Relaxed crystal structures

ThIr2B2 (Fddd), relaxed in r2SCAN:
{"group": "Fddd", "origin": 2, "cell": {"a": 5.947, "b": 9.444, "c": 10.759}, "sites": [["Th", "8a", 0.125, 0.125, 0.125], ["Ir", "16g", 0.125, 0.125, 0.4968], ["B", "16f", 0.125, 0.445, 0.125]]}

LuIr2B2 (Fddd), relaxed in r2SCAN:
{"group": "Fddd", "origin": 2, "cell": {"a": 5.506, "b": 9.243, "c": 11.203}, "sites": [["Lu", "8a", 0.125, 0.125, 0.125], ["Ir", "16g", 0.125, 0.125, 0.5003], ["B", "16f", 0.125, 0.4453, 0.125]]}
